Relaxed structures from a DFT study of an O vacancy near the interface of SiO2 on Si3N4

They can include metastable forms and reference structures, such as a clean host or a free molecule. Learned potentials proposed many of the starting structures, and made any amorphous part.

A periodic cell (H11N81O74Si97, charge -1, net moment 1 μB), relaxed in r2SCAN:
263
Lattice="11.3 0 0 0 11.3 0 0.0291 0.0511 25.4063" pbc="T T T"
Si 9.695 3.012 0.148
O 6.289 10.127 0.131
N 1.765 6.496 0.32
Si 6.874 8.615 0.255
Si 3.222 9.781 0.296
N 10.713 7.919 0.431
O 10.317 10.649 0.375
O 8.755 6.223 0.637
O 11.182 3.278 0.818
N 4.188 8.41 0.802
N 1.669 9.314 0.831
O 4.906 5.979 0.887
Si 1.026 2.113 1
N 3.788 11.187 1.07
Si 6.01 4.855 1.24
Si 3.397 3.802 1.323
Si 5.535 10.966 1.258
N 8.505 2.923 1.351
N 6.26 1.12 1.516
Si 9.982 6.777 1.529
O 2.476 2.505 1.639
N 5.001 3.549 1.794
Si 1.499 6.169 1.943
N 6.636 7.966 1.852
N 11.155 5.621 2.03
Si 10.403 11.131 1.97
Si 7.848 1.459 2.09
N 0.402 1.045 2.17
N 2.647 4.963 2.311
N 8.887 0.268 2.44
Si 5.047 8.465 2.371
N 7.095 5.255 2.524
Si 1.313 9.233 2.537
Si 5.544 2.17 2.691
Si 8.059 3.83 2.776
N 11.033 9.792 2.85
N 5.222 10.105 2.782
Si 3.772 11.065 2.859
Si 7.402 6.93 2.998
N 9.142 7.194 3.027
N 1.507 7.581 3.053
H 10.322 9.137 3.15
N 7.083 2.534 3.374
Si 10.952 4.686 3.459
H 3.588 6.997 3.474
N 2.382 10.247 3.466
N 4.307 1.295 3.618
N 9.477 3.927 3.735
N 4.409 7.539 3.691
H 9.654 1.213 3.801
Si 0.599 1.774 3.808
N 0.844 3.497 3.753
Si 2.353 4.286 3.845
N 10.392 1.386 4.511
Si 9.658 6.745 4.633
N 6.819 7.376 4.626
N 2.432 5.721 4.717
N 11.174 6.048 4.676
Si 1.347 6.965 4.703
N 1.904 1.194 4.853
N 3.405 3.556 4.985
Si 1.86 10.767 5.049
Si 3.489 1.891 5.063
H 7.396 2.462 5.178
N 8.469 5.566 5.227
Si 5.228 7.236 5.165
Si 9.034 3.994 5.435
N 0.317 10.42 5.675
Si 10.27 0.341 5.787
Si 3.294 5.013 5.948
N 9.25 7.796 5.936
N 8.022 2.726 5.955
N 4.848 5.695 6.037
Si 7.772 6.852 5.978
N 1.839 7.737 6.203
N 3.05 10.181 6.201
H 10.949 4.856 6.307
N 8.911 10.706 6.293
H 5.54 10.711 6.385
N 10.239 4.192 6.598
N 5.042 8.311 6.561
N 4.144 1.561 6.659
Si 3.329 8.564 6.782
Si 9.276 9.117 6.937
Si 4.264 11.159 6.931
N 10.739 0.872 7.321
N 2.248 5.19 7.359
Si 5.766 5.294 7.447
N 6.969 6.583 7.447
Si 0.36 10.657 7.369
Si 7.446 2.513 7.538
N 6.04 3.568 7.66
Si 1.805 6.82 7.721
Si 7.959 10.931 7.741
N 7.664 9.201 7.777
N 6.772 0.894 7.912
Si 6.297 8.172 7.86
N 10.753 9.326 7.979
Si 4.653 2.564 8.061
N 1.627 0.217 8.161
Si 10.251 3.79 8.216
N 0.582 3.159 8.311
N 3.14 7.716 8.315
Si 0.525 1.498 8.43
N 8.905 2.736 8.509
Si 1.945 4.083 8.619
N 4.208 10.854 8.669
N 3.249 3.103 8.865
N 4.86 5.557 8.858
N 0.573 6.979 8.943
Si 5.644 0.386 9.218
N 8.855 11.204 9.188
Si 0.242 8.632 9.307
Si 4.262 7.039 9.432
Si 2.6 10.975 9.434
N 5.577 8.172 9.47
Si 9.387 1.496 9.601
N 10.211 4.872 9.554
H 5.23 5.001 9.62
N 5.079 1.871 9.694
N 1.705 9.558 9.886
N 11.073 1.278 9.998
H 9.318 4.949 10.018
N 1.692 4.847 10.158
Si 0.23 5.754 10.185
N 6.439 10.673 10.303
Si 3.555 2.31 10.393
N 2.412 1.002 10.679
Si 8.026 11.203 10.667
Si 5.834 9.163 10.837
N 10.906 8.71 10.901
N 8.417 1.6 11.003
N 3.837 6.515 11.031
H 8.792 7.083 11.03
Si 2.909 5.039 11.338
Si 0.646 0.865 11.392
Si 1.178 9.222 11.478
N 3.682 3.503 11.673
N 11.151 6.26 11.83
Si 9.974 7.561 11.759
O 7.008 8.741 11.921
N 4.437 9.203 11.917
N 8.684 10.75 12.213
Si 3.756 7.652 12.312
N 0.959 10.681 12.303
N 2.026 8.013 12.415
Si 9.067 1.156 12.498
N 10.754 1.56 12.639
O 2.213 5.408 12.776
O 5.661 4.755 12.864
Si 1.136 6.611 12.931
Si 7.418 9.938 12.982
N 6.074 11.068 13.041
Si 4.579 3.552 13.178
N 9.633 8.183 13.317
Si 4.591 10.259 13.324
O 5.454 2.261 13.539
H 10.176 9.024 13.489
O 3.252 11.15 13.576
O 8.061 1.61 13.714
N 4.69 7.055 13.72
Si 1.693 10.73 13.836
Si 6.044 5.967 13.868
O 7.491 6.759 13.879
Si 6.514 1.146 13.958
O 1.246 2.948 14.086
Si 0.088 1.829 14.178
O 3.646 3.741 14.532
O 0.832 6.864 14.52
Si 8.432 7.961 14.51
N 7.577 9.452 14.629
O 0.855 0.491 14.694
O 1.549 9.391 14.697
N 4.852 9.538 14.897
Si 4.552 7.899 15.223
O 10.299 2.187 15.311
Si 2.299 3.239 15.293
O 6.212 5.144 15.27
O 6.381 0.54 15.476
Si 1.569 7.978 15.461
Si 6.297 10.191 15.608
O 3.09 7.56 15.794
O 9.123 7.79 15.959
O 2.498 1.859 16.176
O 1.547 4.348 16.241
O 5.662 7.371 16.311
O 10.447 5.69 16.6
Si 6.353 5.932 16.674
Si 10.351 1.984 16.921
O 0.93 8.177 16.925
Si 0.265 4.69 17.198
Si 9.335 6.727 17.156
O 6.218 9.925 17.204
O 0.198 0.94 17.313
Si 1.801 0.872 17.315
O 7.849 6.062 17.287
O 2.06 10.552 17.376
O 8.948 1.468 17.464
O 10.745 3.372 17.614
O 5.509 5.067 17.707
Si 1.388 9.237 18.09
O 4.771 2.708 18.359
O 7.321 3.187 18.544
O 0.776 5.351 18.562
O 9.827 7.357 18.57
Si 5.921 10.653 18.622
O 2.386 1.507 18.68
Si 8.015 1.741 18.747
Si 5.858 3.858 18.706
O 4.483 0.072 18.809
O 6.95 0.561 18.783
O 11.268 9.558 18.819
Si 3.93 1.562 19.134
O 2.49 8.576 19.113
Si 10.11 8.65 19.533
Si 1.96 5.184 19.635
O 8.634 9.299 19.711
O 6.084 9.557 19.808
O 8.816 1.647 20.143
O 5.833 4.556 20.153
O 4.34 6.831 20.256
O 1.869 3.766 20.433
Si 2.938 7.67 20.406
O 1.819 6.501 20.605
O 3.977 2.057 20.67
Si 7.398 9.485 20.762
Si 4.987 5.568 21.085
O 10.671 8.493 21.062
Si 8.829 0.655 21.426
Si 3.094 3.223 21.375
O 10.179 11.059 21.369
O 7.572 10.933 21.465
O 3.089 8.578 21.734
O 3.908 4.571 21.779
O 7.307 8.348 21.9
Si 10.872 9.778 22.078
O 5.927 6.162 22.217
O 1.136 10.191 22.246
O 2.512 2.507 22.665
O 8.798 1.534 22.771
O 11.152 2.743 22.925
Si 2.249 9.241 22.943
Si 6.889 7.195 22.977
O 8.191 6.341 23.439
O 10.2 9.412 23.495
Si 1.297 3.019 23.582
Si 10.124 1.71 23.717
O 1.439 4.676 23.671
H 10.824 0.439 23.78
O 1.341 8.159 23.755
O 3.681 6.541 24.01
O 3.227 9.914 24.049
N 6.131 7.721 24.422
O 9.401 4.307 24.535
Si 2.512 5.516 24.562
O 1.413 1.953 24.832
Si 8.281 5.421 24.77
Si 9.928 9.305 25.093
O 3.311 4.243 25.18
O 6.852 4.774 25.219
Si 4.683 7.174 25.158
O 8.408 8.885 25.224
Si 1.068 8.027 25.351

A periodic cell (H11N81O74Si97, charge -2), relaxed in r2SCAN:
263
Lattice="11.3 0 0 0 11.3 0 0.0291 0.0511 25.4063" pbc="T T T"
O 6.308 10.146 0.167
H 9.903 1.159 0.281
Si 9.712 2.604 0.345
N 1.784 6.48 0.337
Si 6.798 8.605 0.269
Si 3.172 9.761 0.314
O 9.093 5.686 0.36
N 10.688 7.81 0.408
O 10.284 10.507 0.458
O 4.901 5.958 0.829
N 4.129 8.394 0.846
N 1.619 9.286 0.849
O 11.147 3.221 0.898
Si 1.003 2.051 0.976
Si 6.013 4.828 1.133
N 3.761 11.165 1.083
Si 3.393 3.766 1.278
Si 5.506 10.942 1.288
N 8.418 2.866 1.391
Si 9.999 6.567 1.399
N 6.244 1.079 1.582
O 2.467 2.464 1.563
N 5.009 3.516 1.718
N 6.568 7.93 1.851
N 11.218 5.552 2.041
Si 1.535 6.135 1.956
Si 10.382 11.08 2.015
N 0.422 0.977 2.189
Si 7.812 1.41 2.191
N 2.682 4.918 2.314
N 7.095 5.231 2.421
Si 4.995 8.441 2.394
N 8.882 0.245 2.548
Si 1.288 9.195 2.556
Si 5.515 2.172 2.694
Si 8.029 3.809 2.774
N 5.187 10.079 2.806
Si 7.366 6.882 2.946
N 9.114 7.059 2.887
N 11.011 9.736 2.909
Si 3.741 11.049 2.868
N 1.521 7.547 3.068
H 10.299 9.038 3.087
N 7.03 2.543 3.43
Si 10.969 4.623 3.449
H 3.523 7.022 3.526
N 2.36 10.218 3.48
N 4.274 1.292 3.612
N 9.477 3.886 3.717
N 4.376 7.52 3.721
H 9.672 1.183 3.824
Si 0.62 1.73 3.812
N 0.867 3.448 3.762
Si 2.37 4.249 3.846
N 10.414 1.374 4.531
Si 9.636 6.701 4.533
N 6.809 7.334 4.586
N 2.413 5.68 4.727
N 11.155 6.017 4.656
Si 1.333 6.929 4.71
N 1.913 1.161 4.882
N 3.417 3.531 5
Si 3.49 1.866 5.078
Si 1.866 10.735 5.067
H 7.404 2.448 5.184
N 8.452 5.533 5.171
Si 5.229 7.206 5.165
Si 9.041 3.973 5.425
N 0.326 10.396 5.696
Si 10.288 0.322 5.796
N 9.242 7.786 5.841
Si 7.777 6.826 5.933
N 8.043 2.701 5.958
Si 3.294 4.989 5.955
N 4.849 5.671 6.039
N 1.848 7.706 6.209
N 3.065 10.152 6.21
H 10.894 4.921 6.322
N 8.928 10.686 6.291
H 5.554 10.682 6.399
N 10.213 4.227 6.616
N 5.061 8.283 6.561
N 4.16 1.533 6.666
Si 3.345 8.535 6.782
Si 9.29 9.083 6.89
Si 4.277 11.132 6.941
N 10.743 0.85 7.339
N 2.263 5.175 7.373
Si 5.783 5.271 7.439
N 6.993 6.557 7.417
Si 0.364 10.634 7.387
Si 7.466 2.49 7.539
N 6.056 3.545 7.654
Si 1.821 6.802 7.733
Si 7.988 10.9 7.749
N 7.694 9.166 7.761
N 6.799 0.867 7.914
Si 6.323 8.143 7.852
N 10.757 9.286 7.97
Si 4.669 2.543 8.06
N 1.639 0.204 8.162
Si 10.259 3.784 8.223
N 0.592 3.149 8.298
N 3.16 7.698 8.32
Si 0.54 1.486 8.432
N 8.922 2.72 8.514
Si 1.958 4.065 8.628
N 4.223 10.838 8.68
N 3.266 3.087 8.864
N 4.89 5.544 8.858
N 0.59 6.959 8.956
Si 5.666 0.368 9.219
N 8.879 11.181 9.196
Si 0.247 8.613 9.312
Si 4.289 7.025 9.436
Si 2.612 10.966 9.438
N 5.609 8.155 9.466
Si 9.409 1.476 9.602
N 10.229 4.856 9.572
H 5.256 4.985 9.62
N 5.1 1.856 9.691
N 1.709 9.55 9.883
N 11.094 1.272 10.003
H 9.35 4.895 10.065
N 1.712 4.829 10.169
Si 0.249 5.738 10.203
N 6.466 10.656 10.299
Si 3.58 2.304 10.396
N 2.431 1 10.678
Si 8.052 11.187 10.678
Si 5.862 9.148 10.839
N 10.916 8.698 10.907
N 8.446 1.585 11.007
N 3.864 6.509 11.034
H 8.812 7.059 11.042
Si 2.934 5.034 11.346
Si 0.666 0.871 11.403
Si 1.19 9.221 11.48
N 3.721 3.506 11.666
N 11.173 6.252 11.844
Si 9.988 7.548 11.774
O 7.036 8.731 11.922
N 4.461 9.2 11.911
N 8.716 10.738 12.22
Si 3.775 7.652 12.318
N 0.979 10.684 12.3
N 2.045 8.009 12.398
Si 9.107 1.146 12.503
N 10.786 1.576 12.648
O 2.239 5.41 12.782
O 5.69 4.772 12.886
Si 1.162 6.615 12.943
Si 7.45 9.924 12.992
N 6.111 11.062 13.027
Si 4.621 3.551 13.173
N 9.634 8.176 13.324
Si 4.617 10.271 13.314
O 5.517 2.261 13.476
H 10.202 8.997 13.513
O 3.283 11.18 13.542
O 8.107 1.601 13.719
N 4.691 7.066 13.739
Si 1.726 10.76 13.832
Si 6.553 1.145 13.939
Si 6.045 5.976 13.911
O 7.497 6.759 13.913
O 1.317 2.957 14.056
Si 0.133 1.872 14.189
O 3.709 3.713 14.526
O 0.856 6.903 14.519
Si 8.449 7.957 14.54
N 7.592 9.453 14.642
O 0.876 0.51 14.686
O 1.618 9.409 14.671
N 4.864 9.561 14.887
Si 4.558 7.926 15.24
O 10.376 2.297 15.328
Si 2.335 3.283 15.296
O 6.191 5.165 15.321
O 6.399 0.558 15.456
Si 1.583 8.017 15.476
Si 6.306 10.211 15.612
O 3.101 7.599 15.831
O 9.172 7.795 15.967
O 1.651 4.484 16.145
O 2.463 1.911 16.21
O 5.706 7.426 16.299
O 10.542 5.746 16.716
Si 6.381 5.984 16.709
O 0.878 8.265 16.892
Si 10.449 2.148 16.954
Si 9.388 6.758 17.201
O 6.203 9.991 17.208
O 0.161 0.954 17.309
Si 0.497 4.845 17.275
O 7.896 6.082 17.271
Si 1.77 0.91 17.353
O 2.043 10.59 17.415
O 8.99 1.805 17.486
O 11.054 3.452 17.641
O 5.522 5.212 17.792
Si 1.335 9.274 18.108
O 4.684 2.856 18.343
O 1.17 5.546 18.517
O 9.764 7.471 18.613
Si 5.933 10.808 18.59
O 7.042 0.653 18.692
O 2.335 1.551 18.719
O 7.245 3.298 18.66
O 4.514 0.252 18.751
Si 8.036 1.899 18.776
Si 5.778 3.966 18.777
O 11.213 9.646 18.813
Si 3.881 1.698 19.147
O 2.364 8.546 19.134
Si 10.055 8.771 19.561
O 8.598 9.466 19.744
O 6.054 9.754 19.813
O 8.851 1.748 20.16
O 5.682 4.593 20.241
Si 0.749 5.187 20.185
O 2.046 4.029 20.328
O 4.058 6.713 20.299
Si 2.686 7.597 20.45
O 3.95 2.157 20.687
O 1.488 6.616 20.81
Si 7.353 9.689 20.776
O 10.59 8.669 21.1
Si 4.832 5.59 21.186
Si 3.028 3.34 21.364
Si 8.804 0.849 21.511
O 7.546 11.125 21.501
O 10.146 11.257 21.614
O 2.985 8.613 21.711
O 7.174 8.575 21.919
O 3.914 4.55 22.033
O 5.864 6.32 22.17
Si 10.799 9.889 22.175
O 1.066 10.259 22.385
O 2.312 2.525 22.552
O 8.622 1.823 22.777
O 10.998 2.872 22.873
Si 6.758 7.393 22.946
Si 2.19 9.239 22.954
O 8.802 4.397 23.343
Si 1.161 3.012 23.541
Si 9.511 2.965 23.516
O 8.109 6.713 23.503
O 10.094 9.439 23.555
O 1.34 4.661 23.738
O 1.29 8.146 23.768
O 3.62 6.552 23.994
O 3.193 9.876 24.075
N 5.988 7.832 24.408
Si 8.214 5.41 24.45
Si 2.478 5.493 24.544
O 1.277 1.927 24.777
O 3.303 4.23 25.145
O 6.84 4.8 25.099
Si 9.871 9.205 25.137
Si 4.604 7.187 25.153
Si 1.044 7.988 25.357
O 8.375 8.728 25.37

A periodic cell (H11N81O74Si97, charge -2), relaxed in r2SCAN:
263
Lattice="11.3 0 0 0 11.3 0 0.0291 0.0511 25.4063" pbc="T T T"
Si 9.603 2.686 0.039
O 11.203 2.804 0.243
O 6.381 10.154 0.163
N 1.773 6.54 0.3
Si 6.872 8.615 0.251
Si 3.155 9.908 0.27
N 10.708 7.888 0.441
O 10.143 10.612 0.515
O 8.922 5.898 0.577
Si 1.026 1.605 0.707
O 4.843 6.016 0.833
N 4.18 8.495 0.785
N 1.657 9.318 0.856
Si 3.244 3.717 1.119
N 3.839 11.221 1.091
Si 5.895 4.854 1.203
O 2.348 2.416 1.329
Si 5.566 10.962 1.276
N 8.558 2.904 1.366
N 6.279 1.126 1.513
Si 10.014 6.675 1.477
N 4.885 3.517 1.646
N 6.619 7.961 1.837
Si 1.525 6.132 1.901
N 11.197 5.527 1.98
Si 7.842 1.463 2.148
Si 10.344 11.108 2.086
N 0.322 1.022 2.222
N 2.642 4.887 2.23
Si 5.027 8.486 2.348
N 7.034 5.252 2.457
Si 1.303 9.221 2.541
N 8.845 0.279 2.619
Si 5.495 2.204 2.611
Si 8.046 3.851 2.723
N 5.241 10.109 2.808
N 11.016 9.739 2.915
Si 3.781 11.069 2.853
Si 7.374 6.905 2.958
N 9.128 7.108 2.959
N 1.508 7.55 3.026
H 10.325 9.028 3.119
N 7.019 2.607 3.339
Si 10.969 4.647 3.433
H 3.55 7.05 3.468
N 2.386 10.236 3.466
N 4.287 1.317 3.585
N 0.865 3.48 3.743
N 9.465 3.937 3.708
N 4.402 7.547 3.674
Si 0.585 1.769 3.771
Si 2.38 4.261 3.782
H 9.645 1.256 3.868
N 10.395 1.448 4.57
N 11.168 6.03 4.644
Si 9.648 6.713 4.585
N 6.816 7.358 4.598
N 2.439 5.7 4.665
Si 1.346 6.938 4.667
N 1.905 1.193 4.851
Si 3.486 1.887 5.042
N 3.423 3.551 4.957
Si 1.86 10.772 5.038
Si 5.225 7.234 5.139
H 7.354 2.49 5.169
N 8.462 5.551 5.216
Si 9.032 3.977 5.407
N 0.321 10.433 5.687
Si 10.281 0.358 5.799
N 8.002 2.725 5.938
Si 3.291 5.001 5.909
N 9.246 7.796 5.886
N 4.84 5.696 6.023
Si 7.77 6.846 5.951
N 1.852 7.711 6.177
N 3.045 10.177 6.206
H 10.949 4.83 6.279
N 8.924 10.708 6.301
H 5.536 10.71 6.393
N 5.048 8.307 6.547
N 10.232 4.179 6.583
N 4.14 1.56 6.657
Si 3.332 8.557 6.761
Si 9.285 9.108 6.906
Si 4.257 11.159 6.931
N 2.251 5.179 7.338
N 10.734 0.862 7.354
Si 5.761 5.294 7.428
N 6.971 6.579 7.428
Si 0.365 10.655 7.376
Si 7.445 2.509 7.526
N 6.038 3.566 7.657
Si 1.814 6.81 7.701
Si 7.974 10.921 7.747
Si 6.303 8.168 7.844
N 7.677 9.191 7.769
N 6.784 0.886 7.917
N 10.762 9.311 7.974
Si 4.652 2.56 8.055
N 1.633 0.216 8.172
Si 10.253 3.786 8.2
N 0.587 3.159 8.308
N 3.143 7.713 8.303
Si 0.534 1.497 8.438
N 8.906 2.732 8.503
Si 1.953 4.081 8.61
N 4.214 10.855 8.676
N 4.864 5.562 8.848
N 3.256 3.103 8.876
N 0.589 6.973 8.941
Si 5.653 0.386 9.218
N 8.86 11.197 9.204
Si 0.253 8.625 9.305
Si 4.267 7.042 9.425
Si 2.61 10.974 9.439
N 10.222 4.867 9.547
N 5.586 8.175 9.467
Si 9.396 1.492 9.596
H 5.238 5.003 9.606
N 5.087 1.872 9.696
N 1.716 9.555 9.894
N 11.082 1.284 10.01
H 9.322 4.97 9.991
N 1.704 4.844 10.156
Si 0.241 5.75 10.18
N 6.445 10.678 10.317
Si 3.566 2.31 10.402
N 2.423 1.001 10.691
Si 8.034 11.209 10.683
Si 5.851 9.16 10.84
N 10.917 8.705 10.903
N 8.436 1.606 11.01
N 3.849 6.513 11.031
H 8.799 7.08 11.045
Si 2.919 5.036 11.339
Si 0.657 0.87 11.399
Si 1.187 9.223 11.483
N 3.685 3.498 11.697
N 11.163 6.258 11.832
Si 9.986 7.559 11.768
O 7.028 8.75 11.929
N 4.459 9.19 11.931
N 8.694 10.762 12.235
Si 3.77 7.643 12.321
N 0.961 10.682 12.311
N 2.039 8.015 12.426
Si 9.079 1.171 12.511
N 10.775 1.579 12.653
O 2.224 5.412 12.779
O 5.665 4.74 12.903
Si 1.145 6.613 12.938
Si 7.432 9.941 13.002
N 6.084 11.066 13.06
Si 4.565 3.551 13.219
N 9.645 8.181 13.33
Si 4.61 10.242 13.341
H 10.195 9.017 13.505
O 5.431 2.252 13.592
O 3.266 11.125 13.585
O 8.055 1.625 13.719
N 4.703 7.044 13.738
Si 1.701 10.734 13.842
Si 6.061 5.961 13.892
O 7.504 6.762 13.884
Si 6.514 1.144 13.983
Si 0.116 1.859 14.189
O 1.236 3.019 14.163
O 0.831 6.867 14.527
Si 8.447 7.957 14.529
O 3.637 3.768 14.579
O 0.912 0.535 14.69
O 1.517 9.4 14.706
N 7.588 9.448 14.653
N 4.87 9.524 14.918
Si 4.556 7.887 15.242
O 10.306 2.181 15.308
O 6.263 5.147 15.295
Si 2.292 3.292 15.376
O 6.394 0.528 15.499
Si 1.559 7.988 15.472
Si 6.305 10.182 15.649
O 3.082 7.567 15.787
O 9.134 7.779 15.98
O 2.5 1.91 16.251
O 5.643 7.345 16.346
O 1.552 4.388 16.356
O 10.479 5.738 16.727
Si 6.365 5.917 16.714
Si 10.345 1.983 16.916
O 0.943 8.202 16.945
Si 9.34 6.771 17.231
O 6.204 9.918 17.248
O 0.208 0.967 17.343
Si 0.264 4.699 17.33
Si 1.815 0.9 17.376
O 8.915 1.457 17.375
O 7.849 6.099 17.352
O 2.081 10.582 17.374
O 10.703 3.372 17.627
O 5.521 4.999 17.704
Si 1.438 9.259 18.105
O 4.808 2.639 18.468
O 7.348 3.174 18.569
O 9.811 7.452 18.632
Si 8.043 1.718 18.707
Si 5.875 3.823 18.748
O 0.713 5.277 18.745
Si 5.938 10.641 18.686
O 6.947 0.57 18.784
O 2.399 1.481 18.768
O 0.038 9.591 18.864
O 4.489 11.329 18.921
O 2.576 8.607 19.081
Si 3.941 1.521 19.256
Si 10.142 8.748 19.593
O 8.694 9.458 19.744
O 6.161 9.581 19.895
O 8.968 1.561 20.007
O 2.702 4.172 19.964
O 5.83 4.557 20.168
Si 1.381 5.144 20.211
O 4.243 6.729 20.278
Si 2.937 7.702 20.41
O 1.7 6.689 20.603
O 3.982 1.994 20.811
Si 7.488 9.585 20.847
Si 5.026 5.57 21.139
O 10.649 8.624 21.137
Si 3.244 3.358 21.3
Si 8.882 0.8 21.456
O 7.638 11.045 21.533
O 10.231 11.23 21.58
O 3.125 8.63 21.718
O 4.135 4.517 22.019
O 7.464 8.443 21.989
O 6.022 6.308 22.119
O 1.994 3.001 22.239
Si 10.91 9.896 22.178
O 1.188 10.243 22.227
Si 9.065 3.589 22.342
Si 0.836 4.17 22.257
O 8.697 1.951 22.54
O 10.736 3.471 22.474
Si 2.284 9.296 22.942
Si 6.955 7.256 23.002
O 1.327 5.295 23.342
O 8.198 6.321 23.506
O 10.249 9.511 23.588
O 1.351 8.236 23.762
O 3.683 6.656 23.958
O 3.296 9.924 24.032
O 9.104 3.94 24.314
Si 2.46 5.662 24.439
N 6.123 7.758 24.409
Si 8.216 5.27 24.739
H 9.285 1.462 24.839
O 1.4 0.619 25.022
O 3.109 4.294 25.002
Si 4.652 7.256 25.138
O 6.762 4.745 25.196
O 8.416 8.729 25.2
Si 9.904 9.296 25.155
Si 1.064 8.067 25.354
